Relaxed structures: amorphous SiO2/HfO2 with an oxide layer of 75% Th and 25% Ta

Each slab has the added oxide between SiO2 below and HfO2 above. Learned potentials melted, quenched and relaxed it. DFT then relaxed only its middle, for up to 12 steps.

A slab (Hf24O113Si24Ta2Th6), relaxed in r2SCAN:
169
Lattice="10.5 0 0 0 10.5 0 0 0 30" pbc="T T F"
O 4.05 3.231 5.32
O 6.595 4.036 5.392
O 1.349 4.02 5.572
O 7.47 6.649 5.583
O 6.12 1.372 5.729
O 5.039 7.69 5.738
O 3.249 5.728 5.802
Si 5.555 2.891 5.904
O 6.96 9.418 5.939
O 9.084 4.483 5.991
Si 2.902 4.169 6.052
Si 7.578 5.099 6.157
Si 6.583 7.89 6.219
O 8.576 0.774 6.411
Si 0.034 3.964 6.556
Si 3.808 7.034 6.566
Si 7.029 0.372 6.665
O 2.605 8.134 6.676
O 0.008 2.388 6.944
O 0.534 10.145 6.908
Si 9.966 0.881 7.221
O 5.448 2.96 7.511
O 2.979 3.756 7.643
Si 1.488 8.949 7.562
O 0.316 5.029 7.748
O 6.995 5.216 7.692
O 6.71 7.757 7.843
O 4.504 6.445 7.94
O 0.514 7.755 8.118
O 6.599 0.377 8.29
Si 6.077 6.374 8.41
Si 4.164 3.02 8.467
O 2.411 9.719 8.648
O 9.461 0.794 8.75
Si 0.559 6.25 8.759
O 3.743 1.508 8.876
Si 2.7 0.489 9.624
O 1.914 6.155 9.62
O 9.746 5.839 9.704
O 10.489 3.224 9.767
O 4.615 3.815 9.805
O 5.097 9.599 9.753
Si 6.523 10.424 9.816
Si 10.227 1.627 9.962
O 5.922 6.16 9.98
O 1.247 1.038 10.145
O 8.014 3.497 10.236
Si 9.449 4.353 10.364
O 7.495 9.349 10.573
O 6.622 1.275 10.73
Si 5.098 4.998 10.829
O 3.204 7.996 10.977
Si 2.496 6.529 11.094
Si 4.299 9.157 11.079
O 3.264 10.488 11.133
O 9.261 1.419 11.239
Si 7.806 2.246 11.334
O 3.691 5.53 11.471
O 9.489 4.617 11.932
O 6.114 4.678 11.994
O 1.254 6.531 12.116
Si 7.087 8.812 12.069
O 5.425 8.978 12.221
O 7.457 7.281 12.293
Hf 7.865 5.428 12.78
O 7.577 2.681 12.863
O 7.795 9.736 13.185
Th 1.699 10.264 13.254
O 0.244 8.588 13.422
Si 0.43 6.98 13.475
O 2.864 8.407 13.9
O 9.562 6.236 13.951
O 0.567 1.415 14.213
O 7.043 5.168 14.544
O 3.191 0.478 14.553
O 1.383 6.416 14.727
Si 7.593 10.146 14.745
O 6.24 0.541 14.829
Th 6.958 2.887 15.088
O 8.727 0.775 15.164
Si 10.003 1.793 15.324
O 9.419 3.317 15.348
O 4.761 2.756 15.451
Ta 3.007 7.447 15.477
O 4.115 5.89 15.588
O 7.506 8.857 15.7
Th 6.41 6.86 16.043
O 4.533 8.493 16.033
Th 4.426 0.383 16.264
Th 10.443 5.361 16.279
Hf 4.035 4.086 16.715
O 8.403 5.901 16.825
O 0.102 1.68 16.862
O 1.877 7.782 16.942
O 2.042 4.648 17.028
O 5.969 4.688 17.043
O 6.995 1.81 17.153
O 2.088 10.295 17.177
O 3.199 2.117 17.366
Ta 1.582 1.444 17.986
O 6.2 7.322 18.346
O 0.304 5.873 18.551
Hf 2.314 8.789 18.691
O 4.053 9.834 18.664
O 9.023 3.284 18.792
O 3.964 4.059 18.765
Th 7.463 5.032 18.838
Hf 7.801 1.551 18.867
O 8.919 10.203 18.873
O 3.171 6.873 19.035
Hf 2.133 5.043 19.161
O 8.57 7.02 19.224
O 1.281 3 19.293
Hf 7.422 8.668 19.38
O 6.497 0.111 19.521
O 1.348 0.306 19.55
O 6.53 2.861 19.762
O 0.726 8.398 19.978
Hf 10.134 6.732 20.402
Hf 4.682 6.904 20.431
Hf 4.812 3.487 20.493
Hf 10.153 3.459 20.482
O 5.935 5.334 20.458
Hf 10.14 10.169 20.463
Hf 4.765 10.254 20.475
O 9.217 1.566 20.838
O 0.886 5.115 20.815
O 6.003 8.462 20.754
O 3.958 1.618 20.872
O 8.834 5.007 20.904
O 3.45 8.673 20.936
O 3.478 5.118 20.984
O 8.821 8.672 21.008
O 4.76 3.352 22.608
O 10.01 3.353 22.602
O 4.758 6.85 22.601
O 10.008 6.852 22.596
O 4.763 10.356 22.607
O 10.012 10.357 22.6
O 2.23 3.353 22.802
O 7.479 3.35 22.8
O 2.227 6.853 22.791
O 7.478 6.852 22.79
O 2.233 10.355 22.801
O 7.48 10.351 22.798
Hf 3.347 1.605 23.092
Hf 8.596 1.602 23.085
Hf 3.344 5.104 23.085
Hf 8.594 5.102 23.079
Hf 3.344 8.602 23.083
Hf 8.594 8.601 23.077
Hf 0.755 3.353 24.191
Hf 6.008 3.351 24.193
Hf 6.007 6.85 24.185
Hf 0.755 6.852 24.183
Hf 6.008 10.349 24.192
Hf 0.757 10.352 24.188
O 1.901 1.603 24.615
O 4.71 1.605 24.571
O 7.153 1.599 24.611
O 9.958 1.605 24.562
O 1.9 5.105 24.609
O 4.708 5.105 24.563
O 7.152 5.103 24.607
O 9.957 5.108 24.558
O 1.902 8.6 24.607
O 4.71 8.601 24.558
O 7.153 8.598 24.607
O 9.959 8.603 24.553

A slab (Hf24O113Si24Ta2Th6), relaxed in r2SCAN:
169
Lattice="10.5 0 0 0 10.5 0 0 0 30" pbc="T T F"
O 5.556 5.339 5.48
O 2.915 6.08 5.507
O 3.831 10.454 5.52
O 4.749 7.971 5.601
O 6.627 9.704 5.624
O 1.243 9.675 5.755
O 7.293 3.114 6.032
Si 4.431 6.442 5.986
O 9.223 9.119 6.022
O 1.045 4.351 6.141
O 0.517 7.113 6.139
Si 5.069 9.499 6.059
Si 2.395 0.167 6.318
O 1.891 1.73 6.373
O 9.864 2.401 6.444
Si 1.555 5.878 6.397
Si 6.113 4.17 6.479
Si 0.204 8.68 6.531
Si 7.862 9.688 6.7
Si 0.844 2.901 6.877
Si 8.362 2.306 7.01
O 4.822 3.277 6.951
O 8.015 0.734 7.189
O 4.457 6.346 7.6
O 5.171 9.845 7.659
O 6.718 4.893 7.818
O 2.683 10.059 7.805
O 7.599 8.615 7.915
O 1.917 5.953 7.978
O 0.293 8.938 8.138
Si 4.509 2.993 8.531
O 8.348 3.036 8.481
O 0.941 3.118 8.491
Si 4.021 10.445 8.64
O 3.85 1.557 8.73
Si 3.371 5.82 8.663
Si 7.117 3.914 9.061
O 3.652 4.265 9.08
O 5.874 2.973 9.359
Si 7.709 8.391 9.503
Si 0.078 8.959 9.732
O 6.807 7.138 9.95
O 3.542 6.639 10.008
O 9.236 8.074 9.992
Si 1.032 2.962 10.118
O 3.777 9.801 10.105
O 7.092 9.675 10.221
O 10.214 10.444 10.265
O 7.463 4.705 10.439
O 2.176 1.944 10.522
O 1.425 8.443 10.484
O 1.362 4.387 10.847
O 10.209 2.433 10.938
O 5.548 1.18 10.975
Si 6.92 6.067 11.14
Si 2.748 9.074 11.198
Si 6.775 0.265 11.356
Si 9.672 0.976 11.391
O 8.083 1.195 11.452
Si 3.952 6.55 11.565
O 5.422 5.892 11.767
Th 3.663 1.422 12.008
O 3.775 8.087 11.995
O 7.894 6.545 12.341
O 2.359 10.174 12.278
Si 1.807 4.574 12.402
O 2.892 5.762 12.456
O 6.384 10.057 12.767
O 10.014 0.446 12.901
O 2.659 3.31 13.041
O 0.533 4.88 13.329
O 9.384 8.398 13.587
Si 8.241 7.252 13.76
Si 9.636 9.944 14.14
O 4.452 1.462 14.195
O 6.914 7.8 14.567
O 8.65 6.065 14.827
Th 9.84 3.962 14.903
Th 5.999 10.054 14.866
O 3.598 9.399 15.022
O 8.309 10.305 14.982
O 0.528 9.99 15.058
O 7.94 2.603 15.172
O 1.003 2.667 15.266
Th 3.143 2.921 15.324
O 3.1 5.133 15.773
Ta 2.158 9.752 16.001
O 5.819 4.268 16.3
Th 6.853 6.321 16.469
O 5.871 1.279 16.599
O 1.66 8.011 16.581
O 2.765 0.937 16.688
Ta 7.041 2.84 16.736
O 0.341 4.956 16.758
Hf 1.94 6.132 16.901
O 5.382 7.937 16.878
O 8.349 4.372 17.107
O 8.089 2.103 18.308
Th 4.407 1.054 18.44
O 8.477 6.664 18.39
O 3.198 9.501 18.368
O 3.111 3.148 18.475
O 3.238 6.208 18.502
Hf 9.813 4.731 18.567
O 0.205 2.827 18.729
O 5.785 3.044 18.661
O 5.831 6.146 18.706
O 0.577 6.465 18.731
O 8.533 9.778 18.702
O 0.524 9.855 18.684
Hf 4.649 8.063 18.78
O 5.787 9.747 18.771
Hf 9.698 0.997 19.072
Hf 4.469 4.572 19.124
Hf 9.733 8.167 19.101
O 8.283 4.508 19.987
Hf 1.776 2.871 20.125
Hf 1.967 9.76 20.137
O 2.928 1.07 20.171
Hf 7.141 2.735 20.19
Hf 7.219 6.299 20.208
Hf 7.142 9.828 20.23
Hf 1.941 6.338 20.281
O 3.1 8.021 20.375
O 5.822 1.109 20.599
O 8.373 1.073 20.577
O 0.526 4.626 20.557
O 3.072 4.596 20.561
O 5.828 7.987 20.58
O 8.363 8.03 20.558
O 0.514 1.091 20.656
O 5.811 4.564 20.709
O 0.556 8.105 20.677
O 1.69 2.82 22.314
O 6.94 2.82 22.312
O 1.692 6.32 22.316
O 6.942 6.321 22.313
O 1.695 9.815 22.318
O 6.942 9.818 22.314
O 4.414 2.828 22.507
O 9.663 2.819 22.506
O 4.412 6.33 22.509
O 9.664 6.323 22.51
O 4.414 9.825 22.509
O 9.666 9.819 22.509
Hf 0.28 1.07 22.796
Hf 5.529 1.076 22.795
Hf 0.279 4.571 22.796
Hf 5.529 4.579 22.795
Hf 0.283 8.071 22.801
Hf 5.531 8.077 22.798
Hf 2.943 2.826 23.898
Hf 8.191 2.819 23.896
Hf 2.943 6.326 23.901
Hf 8.194 6.32 23.898
Hf 2.946 9.824 23.902
Hf 8.195 9.819 23.898
O 1.648 1.076 24.271
O 4.09 1.077 24.32
O 6.896 1.074 24.27
O 9.339 1.07 24.32
O 1.647 4.576 24.271
O 4.09 4.578 24.322
O 6.897 4.574 24.27
O 9.339 4.568 24.319
O 1.652 8.071 24.277
O 4.095 8.078 24.328
O 6.902 8.072 24.272
O 9.344 8.072 24.326

A slab (Hf24O113Si24Ta2Th6), relaxed in r2SCAN:
169
Lattice="10.5 0 0 0 10.5 0 0 0 29" pbc="T T F"
O 7.792 6.409 5.013
O 9.318 0.576 5.126
O 5.131 6.697 5.121
O 4.4 3.028 5.203
O 6.5 4.325 5.166
O 0.735 9.336 5.15
O 9.634 3.344 5.297
O 1.735 3.892 5.388
O 2.828 7.731 5.41
O 7.236 1.981 5.452
O 10.344 5.91 5.504
Si 6.416 5.857 5.587
Si 8.843 1.992 5.787
Si 5.953 2.95 5.768
O 9.013 8.357 5.766
Si 0.259 4.372 5.907
Si 9.833 9.723 5.863
Si 9.035 6.769 5.968
Si 2.049 9.017 6.008
Si 3.193 3.701 6.116
O 2.794 10.474 6.115
Si 3.943 6.858 6.223
O 3.531 5.275 6.597
O 3.059 2.506 7.238
O 6.294 5.914 7.217
O 9.304 1.963 7.356
O 5.747 2.725 7.357
Si 2.815 0.906 7.468
O 0.318 4.396 7.535
O 8.743 6.346 7.541
O 4.352 7.884 7.46
O 1.593 8.544 7.49
O 9.842 10.011 7.463
Si 10.226 0.905 8.19
O 1.346 0.961 8.159
Si 7.461 5.685 8.319
O 3.918 0.04 8.353
O 7.516 4.09 8.636
Si 4.179 8.95 8.69
Si 6.252 3.053 8.848
Si 1.04 4.821 8.921
O 1.235 6.424 8.963
Si 1.481 8.002 9.01
O 2.511 4.211 9.157
O 5.613 8.88 9.408
O 5.087 3.838 9.628
O 6.978 6.473 9.638
O 2.938 8.428 9.634
O 6.805 1.759 9.663
O 9.942 1.159 9.763
O 0.258 8.661 9.852
O 0.072 4.262 10.077
Si 6.641 7.968 10.238
O 8.059 8.751 10.223
Si 3.584 3.753 10.274
O 3.37 2.234 10.77
Si 9.488 8.235 10.809
O 9.404 6.638 10.918
Si 7.021 1.471 11.262
Si 10.001 1.042 11.374
O 3.495 4.73 11.565
Th 9.143 4.676 11.588
O 8.414 0.745 11.669
O 5.925 7.755 11.666
O 7.168 3.057 11.818
O 0.819 0.32 11.957
O 5.771 0.801 11.977
O 10.136 2.47 12.245
O 9.718 8.803 12.28
O 6.351 5.37 12.51
O 1.724 7.318 12.542
Th 3.775 1.422 12.753
Si 5.931 6.885 13.03
Hf 1.048 9.055 13.012
Si 6.643 3.902 13.148
O 0.249 4.605 13.269
O 2.128 2.882 13.4
Th 2.597 5.514 13.393
Si 0.542 3.011 13.524
O 2.9 9.93 13.648
O 5.434 3.137 13.84
O 4.513 6.802 13.817
O 8.053 4.187 13.904
O 7.06 7.519 13.988
O 0.471 8.777 14.904
O 0.086 2.424 14.977
O 4.192 1.31 15.229
O 3.67 4.451 15.256
Th 3.698 9.656 15.742
O 0.4 5.615 15.753
O 2.506 7.215 15.841
O 6.52 9.82 15.869
O 7.1 2.628 16.014
Hf 5.076 2.941 15.982
Th 8.77 4.676 16.044
O 6.274 5.798 16.043
Hf 7.019 7.743 15.95
Ta 0.519 7.423 16.187
O 8.955 7.172 16.262
Hf 4.213 5.962 16.419
O 4.969 7.886 16.599
O 1.798 0.394 16.727
O 9.282 0.696 16.798
Ta 0.32 1.648 16.816
Hf 7.23 0.802 16.921
O 10.448 3.466 17.428
O 4.508 4.19 17.647
O 5.444 1.588 17.652
O 0.686 8.321 17.877
O 7.862 4.611 17.993
O 6.928 8.133 18.075
O 3.77 9.547 18.064
O 3.645 6.489 18.42
O 0.784 1.585 18.749
Hf 4.96 8.005 18.723
O 7.41 0.264 18.88
Hf 2.088 10.424 18.863
O 0.747 5.699 19.093
Hf 0.587 3.753 19.4
Hf 4.265 4.866 19.512
O 3.344 1.128 19.646
O 8.827 6.917 19.599
Hf 7.684 5.274 19.749
O 5.837 6.283 19.727
Hf 0.386 7.535 19.732
Hf 7.785 8.836 19.695
Th 5.442 1.292 19.857
O 2.528 3.98 20.144
O 5.877 3.703 20.174
O 2.043 8.906 20.153
O 5.803 9.223 20.228
O 9.64 9.212 20.23
O 9.314 4.007 20.255
O 0.653 2.446 21.873
O 4.151 2.447 21.873
O 7.652 2.447 21.874
O 0.653 7.697 21.865
O 4.154 7.698 21.864
O 7.655 7.698 21.866
O 0.653 4.973 22.063
O 4.15 4.973 22.06
O 7.652 4.974 22.062
O 0.653 10.225 22.062
O 4.158 10.226 22.061
O 7.656 10.227 22.059
Hf 2.405 9.11 22.345
Hf 5.906 9.11 22.346
Hf 9.403 9.109 22.348
Hf 2.401 3.855 22.355
Hf 5.901 3.858 22.352
Hf 9.402 3.858 22.354
Hf 0.654 6.445 23.45
Hf 4.152 6.446 23.448
Hf 7.653 6.446 23.45
Hf 0.654 1.193 23.456
Hf 4.156 1.193 23.455
Hf 7.655 1.194 23.456
O 2.401 2.486 23.831
O 5.899 2.49 23.828
O 9.405 2.488 23.828
O 2.402 7.738 23.817
O 5.903 7.741 23.82
O 9.406 7.739 23.822
O 2.406 0.044 23.875
O 5.908 0.047 23.877
O 9.402 0.045 23.88
O 2.404 5.296 23.879
O 5.901 5.3 23.874
O 9.402 5.298 23.877

A slab (Hf24O113Si24Ta2Th6), relaxed in r2SCAN:
169
Lattice="10.5 0 0 0 10.5 0 0 0 30" pbc="T T F"
O 3.676 7.601 5.424
O 5.307 5.463 5.639
O 3.082 10.198 5.557
O 2.122 2.226 5.72
O 2.661 4.949 5.714
O 0.123 4.007 5.915
O 5.762 9.239 5.93
Si 3.829 6.07 6.021
O 0.396 0.261 6.148
Si 4.127 9.036 6.103
O 7.866 4.524 6.172
O 7.292 7.121 6.164
O 8.358 9.813 6.227
Si 1.979 0.696 6.296
O 8.884 2.026 6.273
Si 1.704 3.715 6.277
Si 6.698 5.622 6.519
Si 9.169 3.607 6.598
Si 7.172 8.71 6.596
Si 9.377 0.523 6.726
O 3.804 6.419 7.603
O 4.008 9.13 7.719
O 2.336 0.606 7.891
O 1.901 3.538 7.879
O 6.119 5.39 8.071
O 9.402 3.874 8.183
O 7.287 8.563 8.23
O 9.405 0.626 8.352
O 8.967 6.445 8.466
Si 3.455 10.267 8.715
Si 4.685 5.792 8.794
Si 9.754 5.168 9.088
O 0.86 5.498 9.14
Si 8.414 7.812 9.141
O 4.608 0.813 9.237
Si 2.101 4.388 9.23
O 3.739 4.59 9.246
O 9.526 8.876 9.622
Si 9.713 10.487 9.791
O 2.839 9.372 9.925
O 0.731 0.328 10.116
O 4.799 6.783 10.068
O 7.679 7.216 10.474
O 9.215 5.053 10.607
O 2.137 3.71 10.703
Si 4.412 1.024 10.897
O 8.884 0.633 11.033
Si 1.873 10.136 11
O 4.662 2.593 11.213
O 2.865 0.864 11.412
Si 8.374 6.163 11.492
Si 4.093 6.618 11.526
Si 3.506 3.664 11.658
O 2.521 6.816 11.688
O 5.208 10.386 11.758
O 4.292 5.055 11.992
O 8.032 2.804 12.15
O 0.147 2.341 12.205
O 1.256 9.275 12.174
Si 9.157 1.646 12.28
O 7.28 5.324 12.352
O 9.385 6.929 12.467
O 4.837 7.699 12.572
O 7.221 9.008 12.694
Si 5.638 9.178 12.765
O 2.75 3.179 13.013
Si 7.384 3.908 13.122
Th 0.909 7.307 13.19
Si 1.345 2.456 13.289
O 5.918 3.437 13.681
O 1.604 0.955 13.825
O 9.028 0.98 13.765
O 5.364 9.449 14.379
O 0.737 3.332 14.541
O 8.2 4.01 14.556
O 10.403 8.824 14.633
Th 8.195 9.295 14.642
O 2.422 8.381 14.667
O 0.002 5.844 15.069
Ta 1.471 10.127 15.11
Th 4.235 7.087 15.226
O 2.507 5.382 15.323
O 7.695 7.255 15.26
Si 1.071 4.674 15.481
O 6.957 1.613 15.634
Ta 6.008 3.517 15.592
O 5.62 5.37 15.763
Th 9.188 2.142 15.956
O 2.901 0.184 16.098
O 0.065 0.399 16.166
O 4.543 2.686 16.303
Th 5.178 0.264 16.427
Th 8.657 5.831 16.443
O 0.306 4.015 16.808
O 4.224 8.473 16.828
O 7.249 9.549 16.777
O 7.507 3.768 16.922
O 9.155 7.398 18.225
O 9.193 2.197 18.378
O 2.213 2.223 18.598
O 5.702 2.156 18.598
O 2.096 7.424 18.572
O 5.464 10.042 18.604
O 2.262 4.69 18.651
O 5.664 4.679 18.738
O 9.101 4.762 18.682
O 5.747 7.504 18.651
Hf 7.399 8.772 18.728
O 2.118 9.898 18.7
O 9.259 9.892 18.725
Hf 0.543 3.451 18.892
Hf 3.854 8.566 18.895
Hf 3.942 3.393 18.982
Hf 7.382 3.43 19.001
Hf 0.441 8.686 19.008
Hf 2.183 0.813 20.135
Hf 9.195 0.827 20.122
Hf 2.175 6.049 20.131
Hf 5.663 0.815 20.185
Hf 5.724 6.12 20.153
Hf 9.147 6.108 20.181
O 0.396 1.952 20.312
O 7.529 7.251 20.298
O 7.484 1.95 20.387
O 3.933 1.961 20.418
O 0.351 7.229 20.383
O 3.915 7.153 20.359
O 7.343 9.93 20.482
O 3.902 4.646 20.617
O 0.451 4.673 20.556
O 7.429 4.704 20.634
O 0.439 9.929 20.635
O 3.917 9.911 20.596
O 2.171 0.571 22.273
O 5.671 0.573 22.267
O 9.162 0.573 22.269
O 2.173 5.822 22.277
O 5.675 5.825 22.279
O 9.164 5.823 22.281
O 2.175 3.293 22.466
O 5.672 3.296 22.471
O 9.171 3.297 22.469
O 2.174 8.543 22.468
O 5.677 8.543 22.472
O 9.173 8.543 22.468
Hf 0.424 4.41 22.758
Hf 3.924 4.41 22.759
Hf 7.422 4.413 22.762
Hf 0.423 9.658 22.754
Hf 3.926 9.657 22.752
Hf 7.423 9.659 22.753
Hf 2.173 1.821 23.856
Hf 5.672 1.819 23.855
Hf 9.17 1.822 23.855
Hf 2.174 7.073 23.86
Hf 5.675 7.072 23.865
Hf 9.173 7.073 23.864
O 0.416 0.525 24.225
O 3.925 0.523 24.226
O 7.418 0.526 24.227
O 0.425 5.776 24.232
O 3.924 5.775 24.234
O 7.421 5.776 24.243
O 0.424 2.966 24.278
O 3.921 2.965 24.285
O 7.421 2.968 24.285
O 0.424 8.219 24.283
O 3.924 8.218 24.283
O 7.426 8.221 24.287

A slab (Hf24O113Si24Ta2Th6), relaxed in r2SCAN:
169
Lattice="10.5 0 0 0 10.5 0 0 0 30" pbc="T T F"
O 2.317 4.683 5.344
O 4.77 3.497 5.537
O 10.159 4.002 5.506
O 4.715 6.122 5.615
O 7.372 3.883 5.896
Si 3.841 4.795 5.936
O 1.594 2.268 6.118
Si 1.159 3.825 6.133
O 6.919 7.622 6.148
O 6.469 1.469 6.37
Si 6.066 3.047 6.42
O 2.811 0.039 6.49
Si 8.874 3.632 6.458
O 8.157 9.908 6.491
Si 5.41 7.195 6.624
O 4.389 8.449 6.692
O 8.982 2.022 6.751
O 9.612 7.793 6.905
Si 7.846 0.887 7.047
Si 8.081 8.376 7.032
Si 2.26 1.358 7.266
Si 3.17 9.232 7.383
O 3.602 4.779 7.535
O 1.856 8.238 7.55
O 1.033 4.197 7.719
O 8.996 4.578 7.78
O 5.712 3.369 7.992
Si 0.318 7.854 8.025
O 3.384 2.216 8.079
O 5.585 6.609 8.139
O 1.217 0.791 8.369
Si 4.162 3.597 8.478
O 7.768 0.681 8.633
Si 10.361 4.846 8.633
O 7.567 8.204 8.591
O 0.245 6.421 8.799
O 3.718 9.927 8.76
O 10.392 9.069 9.002
Si 6.409 7.329 9.307
Si 0.86 10.238 9.612
Si 7.133 1.133 10.071
O 4.116 3.699 10.086
O 10.418 4.241 10.129
O 5.301 8.183 10.114
Si 4.659 9.655 10.089
O 5.862 0.172 10.21
O 7.047 6.236 10.247
O 6.467 2.575 10.422
O 1.78 9.07 10.376
O 0.657 0.838 10.759
O 8.324 0.924 11.141
Si 5.236 3.265 11.236
O 8.234 4.358 11.483
O 3.844 9.849 11.491
Si 9.822 4.311 11.652
Si 7.11 5.486 11.668
Si 2.489 8.98 11.816
O 5.736 4.652 11.924
Th 2.053 2.002 12.067
O 2.071 4.111 12.089
O 4.5 2.324 12.341
O 9.991 2.787 12.283
Si 8.841 1.592 12.532
O 2.66 7.535 12.451
O 10.31 5.5 12.643
O 7.552 6.521 12.789
O 1.717 10.006 12.858
O 9.761 0.509 13.318
O 7.547 2.01 13.396
Th 2.209 5.646 13.572
O 10.198 8.42 13.566
Si 0.308 9.852 13.72
Hf 9.094 6.769 14.026
O 1.542 2.274 14.242
O 4.191 4.707 14.582
Th 5.774 1.882 14.746
O 4.753 10.104 14.757
O 0.611 6.418 15.045
O 7.735 7.982 15.048
O 4.96 7.201 15.134
O 8.647 5.24 15.202
O 0.903 10.37 15.173
Ta 6.087 8.772 15.37
Si 0.892 1.507 15.488
O 7.164 0.087 15.592
Si 4.484 5.747 15.801
O 9.947 1.832 16.115
O 7.236 2.708 16.243
O 2.929 5.987 16.355
Th 3.204 10.122 16.722
O 4.755 1.484 16.844
O 1.895 1.588 16.773
Hf 8.201 1.11 16.938
O 5.553 5.277 16.932
Ta 1.053 6.377 16.926
O 1.769 8.498 17.009
O 5.577 8.843 17.134
Th 8.388 4.785 17.188
O 0.312 4.69 17.304
O 9.927 7.32 17.473
O 8.899 2.791 18.325
O 9.609 0.037 18.362
O 7.045 0.476 18.554
Th 0.429 1.916 18.677
O 4.03 3.563 18.716
Hf 5.307 1.808 18.81
O 6.868 6.826 18.812
O 4.239 6.94 18.829
Hf 0.421 8.691 18.767
O 4.374 10.291 18.812
O 1.734 10.407 18.782
O 6.589 3.51 18.86
O 1.469 6.876 18.882
Hf 5.372 5.197 19.052
Hf 5.454 8.5 19.171
O 9.012 5.119 19.68
O 9.262 8.546 20.037
Hf 8.217 0.004 20.206
Hf 8.041 3.317 20.3
Hf 8.164 6.804 20.317
Hf 2.8 6.87 20.347
O 4.073 1.683 20.44
Hf 2.983 10.389 20.383
O 9.346 1.656 20.509
Hf 2.997 3.56 20.469
O 4.027 8.636 20.65
O 1.573 1.866 20.66
O 4.128 5.234 20.678
O 1.477 8.707 20.714
O 6.795 8.797 20.687
O 6.771 1.656 20.757
O 1.613 5.051 20.79
O 6.756 5.172 20.828
O 2.685 3.431 22.434
O 7.936 3.428 22.438
O 2.681 6.939 22.432
O 7.933 6.928 22.436
O 2.687 10.43 22.43
O 7.939 10.423 22.438
O 0.16 3.432 22.626
O 5.412 3.43 22.631
O 0.156 6.932 22.626
O 5.408 6.93 22.628
O 0.162 10.431 22.625
O 5.413 10.429 22.631
Hf 1.278 1.681 22.915
Hf 6.528 1.679 22.924
Hf 1.274 5.183 22.917
Hf 6.525 5.182 22.922
Hf 1.277 8.681 22.914
Hf 6.526 8.68 22.922
Hf 3.941 3.429 24.018
Hf 9.192 3.428 24.019
Hf 3.937 6.931 24.017
Hf 9.19 6.93 24.018
Hf 3.94 10.428 24.016
Hf 9.195 10.427 24.017
O 2.649 1.682 24.387
O 5.089 1.679 24.444
O 7.901 1.681 24.393
O 10.341 1.678 24.439
O 2.645 5.185 24.388
O 5.086 5.18 24.444
O 7.899 5.182 24.392
O 10.339 5.18 24.441
O 2.648 8.686 24.388
O 5.088 8.678 24.444
O 7.899 8.679 24.394
O 10.341 8.68 24.441
